Relaxed structures from a DFT study of the reaction N-H* + AlBr3 → N-AlBr2* + HBr (first ligand exchange) on AlN(10-10), with one NH2 on each top Al and one H on each top N

They can include metastable forms and reference structures, such as a clean host or a free molecule. Learned potentials proposed many of the starting structures, and made any amorphous part.

A slab (Al49Br2H35N60), relaxed in r2SCAN+rVV10 with the first 72 atoms held:
146
Lattice="10.556 0 0 -4.6852 8.7729 0 0 0 30" pbc="T T F"
H 1.182 0.505 6
H 3.919 1.971 6
H 6.657 3.428 6
H -1.161 4.895 6
H 1.577 6.352 6
H 4.315 7.818 6
H 2.739 0.37 6.476
H 5.476 1.83 6.475
H 8.215 3.294 6.476
H 0.396 4.754 6.475
H 3.135 6.218 6.476
H 5.872 7.679 6.476
N 1.778 0.233 6.77
N 4.515 1.695 6.77
N 7.253 3.156 6.771
N -0.566 4.62 6.77
N 2.173 6.081 6.771
N 4.91 7.544 6.77
H 8.093 1.277 7.665
H 0.274 2.738 7.665
H 3.012 4.201 7.665
H 5.75 5.662 7.665
H -2.068 7.125 7.665
H 0.67 8.586 7.665
Al 1.391 0.721 8.49
Al 4.128 2.183 8.49
Al 6.866 3.645 8.49
Al -0.952 5.107 8.49
Al 1.786 6.569 8.49
Al 4.524 8.031 8.49
N 8.298 0.921 8.607
N 0.48 2.384 8.607
N 3.218 3.846 8.607
N 5.956 5.308 8.607
N -1.863 6.77 8.607
N 0.875 8.232 8.607
N 3.023 0.95 9.423
N 5.761 2.412 9.423
N -2.057 3.875 9.423
N 0.681 5.337 9.423
N 3.418 6.799 9.423
N -4.4 8.261 9.423
Al 6.633 0.752 9.457
Al 9.371 2.214 9.457
Al 1.553 3.676 9.457
Al 4.29 5.138 9.457
Al 7.028 6.6 9.457
Al -0.79 8.062 9.457
Al 0.003 0.001 11.213
N 6.924 0.212 11.232
Al 2.741 1.463 11.213
N -0.894 1.674 11.232
Al 5.479 2.925 11.213
N 1.843 3.136 11.232
Al -2.339 4.387 11.213
N 4.581 4.598 11.232
Al 0.398 5.849 11.213
N -3.237 6.06 11.232
Al 3.136 7.311 11.213
N -0.499 7.522 11.232
Al 5.278 0.001 12.131
N 1.648 0.213 12.116
Al 8.016 1.463 12.131
N 4.386 1.676 12.116
Al 0.198 2.925 12.131
N 7.124 3.138 12.116
Al 2.936 4.387 12.131
N -0.694 4.6 12.116
Al 5.673 5.849 12.131
N 2.043 6.062 12.116
Al -2.145 7.311 12.131
N 4.781 7.524 12.116
Al 1.368 0.732 13.905
N 8.292 0.941 13.916
Al 4.108 2.194 13.899
N 0.476 2.408 13.922
Al 6.848 3.657 13.905
N 3.212 3.87 13.92
Al -0.965 5.123 13.908
N 5.949 5.33 13.922
Al 1.766 6.58 13.914
N -1.864 6.793 13.915
Al 4.496 8.039 13.909
N 0.872 8.251 13.92
Al 6.652 0.726 14.819
N 3.02 0.941 14.794
Al 9.381 2.194 14.817
N 5.753 2.401 14.793
Al 1.567 3.661 14.823
N -2.055 3.873 14.793
Al 4.302 5.121 14.824
N 0.678 5.337 14.83
Al -3.511 6.584 14.815
N 3.404 6.792 14.83
Al -0.774 8.035 14.819
N 6.142 8.251 14.795
Al 10.53 0.02 16.566
N 6.93 0.194 16.613
Al 2.725 1.499 16.56
N 9.638 1.664 16.602
Al 5.459 2.956 16.562
N 1.838 3.153 16.612
Al -2.346 4.42 16.566
N 4.569 4.612 16.614
Al 0.418 5.862 16.626
N -3.215 6.08 16.599
Al 3.113 7.296 16.629
N -0.493 7.511 16.616
N 1.642 0.222 17.373
N 4.399 1.65 17.41
N 7.128 3.133 17.363
N -0.684 4.57 17.444
N 4.805 7.491 17.446
Al 7.991 1.476 17.532
Al 0.201 2.874 17.535
Al 5.718 5.807 17.537
Al -2.152 7.343 17.533
Al 0.595 8.769 17.482
Al 2.939 4.37 17.557
N 2.041 6.062 17.599
H 1.459 0.621 18.309
H 4.213 2.063 18.339
H 6.914 3.558 18.288
H -0.84 4.816 18.426
H 4.674 7.75 18.429
N 0.452 2.192 19.216
N 3.212 3.69 19.227
N 6.157 5.145 19.176
N 7.96 1.223 19.333
N -1.977 7.244 19.338
N 0.876 8.224 19.275
Al 1.756 6.541 19.396
H -0.354 1.655 19.522
H 2.542 3.012 19.572
H 6.135 0.179 19.719
H 6.803 5.705 19.72
H -0.047 8.16 19.721
H 5.452 4.789 19.803
H 8.325 0.459 19.887
H 7.962 2.053 19.914
H -1.6 6.501 19.91
H -2.617 7.784 19.907
H 0.646 2.835 19.973
H 3.539 4.217 20.023
Br 3.633 6.892 20.736
Br 0.381 5.263 20.782

A slab (Al49Br2H35N60), relaxed in r2SCAN+rVV10 with the first 72 atoms held:
146
Lattice="10.556 0 0 -4.6852 8.7729 0 0 0 30" pbc="T T F"
H 1.182 0.505 6
H 3.92 1.971 6
H 6.657 3.428 6
H -1.161 4.895 6
H 1.577 6.352 6
H 4.315 7.818 6
H 2.739 0.37 6.476
H 5.476 1.83 6.475
H 8.215 3.294 6.476
H 0.396 4.754 6.476
H 3.135 6.218 6.476
H 5.872 7.679 6.476
N 1.778 0.233 6.77
N 4.515 1.695 6.77
N 7.253 3.156 6.77
N -0.566 4.62 6.77
N 2.173 6.081 6.771
N 4.91 7.544 6.77
H 8.093 1.277 7.665
H 0.274 2.738 7.665
H 3.012 4.201 7.665
H 5.75 5.662 7.665
H -2.068 7.125 7.665
H 0.67 8.586 7.665
Al 1.391 0.721 8.49
Al 4.128 2.183 8.49
Al 6.866 3.645 8.49
Al -0.952 5.107 8.49
Al 1.786 6.569 8.49
Al 4.524 8.031 8.49
N 8.298 0.921 8.608
N 0.48 2.384 8.607
N 3.218 3.846 8.607
N 5.956 5.308 8.607
N -1.863 6.77 8.607
N 0.875 8.232 8.607
N 3.023 0.95 9.423
N 5.761 2.412 9.423
N -2.057 3.875 9.423
N 0.681 5.337 9.423
N 3.418 6.799 9.423
N -4.4 8.261 9.423
Al 6.633 0.752 9.457
Al 9.371 2.214 9.457
Al 1.553 3.676 9.457
Al 4.29 5.138 9.457
Al 7.028 6.6 9.457
Al -0.79 8.062 9.457
Al 0.003 0.001 11.213
N 6.924 0.212 11.232
Al 2.741 1.463 11.213
N -0.894 1.674 11.232
Al 5.479 2.925 11.213
N 1.844 3.136 11.232
Al -2.339 4.387 11.213
N 4.581 4.598 11.232
Al 0.398 5.849 11.213
N -3.237 6.06 11.232
Al 3.136 7.311 11.213
N -0.499 7.522 11.232
Al 5.278 0.001 12.131
N 1.648 0.214 12.116
Al 8.016 1.463 12.131
N 4.386 1.676 12.116
Al 0.198 2.925 12.131
N 7.124 3.138 12.116
Al 2.936 4.387 12.131
N -0.694 4.6 12.116
Al 5.673 5.849 12.131
N 2.043 6.062 12.116
Al -2.145 7.311 12.131
N 4.781 7.524 12.116
Al 1.373 0.736 13.906
N 8.296 0.942 13.92
Al 4.109 2.192 13.911
N 0.478 2.409 13.917
Al 6.841 3.656 13.906
N 3.215 3.865 13.921
Al -0.971 5.116 13.909
N 5.947 5.33 13.917
Al 1.766 6.58 13.903
N -1.867 6.79 13.92
Al 4.504 8.04 13.909
N 0.87 8.255 13.919
Al 6.649 0.735 14.814
N 3.015 0.944 14.814
Al -1.167 2.196 14.817
N 5.755 2.407 14.814
Al 1.571 3.652 14.823
N 8.486 3.865 14.799
Al 4.307 5.113 14.823
N 0.682 5.331 14.808
Al 7.039 6.579 14.817
N 3.406 6.786 14.808
Al -0.779 8.043 14.814
N -4.401 8.257 14.799
Al 0.002 0.035 16.572
N 6.923 0.209 16.606
Al 2.752 1.49 16.604
N -0.877 1.688 16.602
Al 5.447 2.929 16.604
N 1.842 3.133 16.614
Al 8.185 4.405 16.572
N 4.587 4.599 16.614
Al 0.392 5.867 16.585
N 7.3 6.055 16.602
Al 3.122 7.325 16.584
N -0.493 7.523 16.606
N 1.669 0.186 17.439
N 7.133 3.105 17.439
N -0.708 4.6 17.389
N 4.786 7.535 17.389
Al 5.262 0.033 17.453
Al 8.054 1.428 17.535
N 4.378 1.688 17.491
Al 0.194 2.95 17.54
Al 2.974 4.317 17.544
Al 5.655 5.867 17.54
N 2.068 6.014 17.476
Al -2.136 7.261 17.535
H -0.87 4.992 18.331
H 4.55 7.886 18.331
H 1.526 0.445 18.422
H 6.998 3.367 18.422
H 1.897 6.334 18.432
N 8.417 0.823 19.222
N -1.835 6.622 19.222
N 0.389 2.819 19.331
N 3.339 3.634 19.275
N 5.657 5.632 19.331
N 0.614 8.739 19.322
Al 4.296 1.843 19.419
H 9.345 1.123 19.516
H -2.602 6.021 19.517
H 2.447 3.553 19.77
H 3.904 4.331 19.769
H 0.092 7.998 19.779
H 1.522 8.761 19.776
H 0.863 2.121 19.889
H -0.295 3.273 19.923
H 5.972 4.851 19.89
H 5.659 6.453 19.923
H 7.815 1.121 19.983
H -1.744 7.287 19.982
Br 2.657 0.88 20.875
Br 6.007 2.67 20.876

A slab (Al49Br2H35N60), relaxed in r2SCAN+rVV10 with the first 72 atoms held:
146
Lattice="10.556 0 0 -4.6852 8.7729 0 0 0 30" pbc="T T F"
H 1.182 0.505 6
H 3.92 1.971 6
H 6.657 3.428 6
H -1.161 4.895 6
H 1.577 6.352 6
H 4.315 7.818 6
H 2.739 0.37 6.476
H 5.476 1.83 6.475
H 8.215 3.294 6.476
H 0.396 4.754 6.476
H 3.135 6.218 6.476
H 5.872 7.679 6.476
N 1.778 0.233 6.77
N 4.515 1.695 6.77
N 7.253 3.156 6.77
N -0.566 4.62 6.77
N 2.173 6.081 6.771
N 4.91 7.544 6.77
H 8.093 1.277 7.665
H 0.274 2.738 7.665
H 3.012 4.201 7.665
H 5.75 5.662 7.665
H -2.068 7.125 7.665
H 0.67 8.586 7.665
Al 1.391 0.721 8.49
Al 4.128 2.183 8.49
Al 6.866 3.645 8.49
Al -0.952 5.107 8.49
Al 1.786 6.569 8.49
Al 4.524 8.031 8.49
N 8.298 0.921 8.608
N 0.48 2.384 8.607
N 3.218 3.846 8.607
N 5.956 5.308 8.607
N -1.863 6.77 8.607
N 0.875 8.232 8.607
N 3.023 0.95 9.423
N 5.761 2.412 9.423
N -2.057 3.875 9.423
N 0.681 5.337 9.423
N 3.418 6.799 9.423
N -4.4 8.261 9.423
Al 6.633 0.752 9.457
Al 9.371 2.214 9.457
Al 1.553 3.676 9.457
Al 4.29 5.138 9.457
Al 7.028 6.6 9.457
Al -0.79 8.062 9.457
Al 0.003 0.001 11.213
N 6.924 0.212 11.232
Al 2.741 1.463 11.213
N -0.894 1.674 11.232
Al 5.479 2.925 11.213
N 1.844 3.136 11.232
Al -2.339 4.387 11.213
N 4.581 4.598 11.232
Al 0.398 5.849 11.213
N -3.237 6.06 11.232
Al 3.136 7.311 11.213
N -0.499 7.522 11.232
Al 5.278 0.001 12.131
N 1.648 0.214 12.116
Al 8.016 1.463 12.131
N 4.386 1.676 12.116
Al 0.198 2.925 12.131
N 7.124 3.138 12.116
Al 2.936 4.387 12.131
N -0.694 4.6 12.116
Al 5.673 5.849 12.131
N 2.043 6.062 12.116
Al -2.145 7.311 12.131
N 4.781 7.524 12.116
Al 1.37 0.732 13.903
N 8.291 0.944 13.919
Al 4.112 2.196 13.904
N 0.475 2.407 13.918
Al 6.848 3.657 13.908
N 3.216 3.87 13.92
Al -0.973 5.12 13.908
N 5.951 5.328 13.921
Al 1.765 6.58 13.909
N -1.867 6.791 13.92
Al 4.499 8.041 13.904
N 0.871 8.253 13.921
Al 6.647 0.729 14.826
N 3.021 0.941 14.792
Al -1.173 2.196 14.817
N 5.759 2.408 14.807
Al 1.568 3.66 14.818
N -2.064 3.873 14.817
Al 4.307 5.118 14.828
N 0.669 5.332 14.812
Al 7.042 6.575 14.819
N 3.41 6.791 14.808
Al -0.772 8.039 14.821
N 6.148 8.249 14.792
Al 10.534 0.022 16.56
N 6.915 0.209 16.613
Al 2.735 1.502 16.558
N 9.657 1.679 16.598
Al 5.463 2.944 16.583
N 1.85 3.15 16.599
Al -2.345 4.405 16.599
N 4.592 4.601 16.619
Al 0.388 5.861 16.595
N -3.229 6.06 16.618
Al 3.122 7.329 16.59
N -0.507 7.513 16.619
N 1.65 0.216 17.381
N 4.393 1.661 17.409
N 7.137 3.108 17.437
N 2.049 6.045 17.434
N 4.805 7.492 17.424
Al 8.035 1.417 17.538
Al 0.229 2.881 17.535
N -0.683 4.567 17.464
Al -2.156 7.336 17.489
Al 2.949 4.374 17.555
Al 5.686 5.825 17.559
Al 0.591 8.755 17.563
H 1.395 0.6 18.306
H 4.574 7.922 18.336
H 4.168 2.003 18.356
H 7.014 3.371 18.414
H 1.876 6.39 18.388
H -0.762 4.829 18.454
N 8.371 0.859 19.223
N 0.595 2.25 19.212
N 3.258 3.844 19.268
N 6.028 5.46 19.325
N 0.725 8.29 19.301
N -2.048 7.101 19.378
H 1.547 2.4 19.534
H -2.552 6.242 19.63
H 9.211 1.095 19.731
H 4.101 4.235 19.672
H 7.727 0.377 19.829
H 6.101 4.549 19.756
H -2.669 7.818 19.76
H 5.835 0.252 19.862
H 0.009 2.534 19.988
H 2.529 4.012 19.953
H 5.621 6.066 20.028
Al -0.431 7.424 20.373
Br 0.204 5.255 20.947
Br -1.081 8.668 22.191
